Relaxed point defects in TbAgAl2 (Cmcm)

Each is one defect in a periodic cell, named by the atoms that it adds and removes. Nearby atoms may have rearranged, and its site needn't be the most stable one. Unless it was free, the lattice is the bulk crystal's, which may come from another functional.

One interstitial H atom (Ag4Al8HTb4), relaxed in r2SCAN with the lattice free:
17
Lattice="-2.2455 -5.1889 -0.0335 8.9921 10.3305 -6.7426 17.9852 20.7466 0.1346" pbc="T T T"
Al 13.415 14.181 -6.34
Al 22.43 24.542 -6.284
Tb 6.679 5.95 -5.102
Ag 8.922 8.078 -5.096
Ag 17.953 18.481 -5.06
Tb 15.669 16.329 -5.037
Al 4.425 3.794 -3.76
Al 13.49 14.123 -3.69
H 9.915 10.265 -3.357
Al 11.251 11.58 -2.985
Al 20.165 21.947 -2.925
Ag 6.676 7.255 -1.628
Tb 8.916 9.391 -1.646
Ag 15.699 17.634 -1.571
Tb 17.923 19.781 -1.578
Al 2.191 1.182 -0.398
Al 11.176 11.543 -0.337
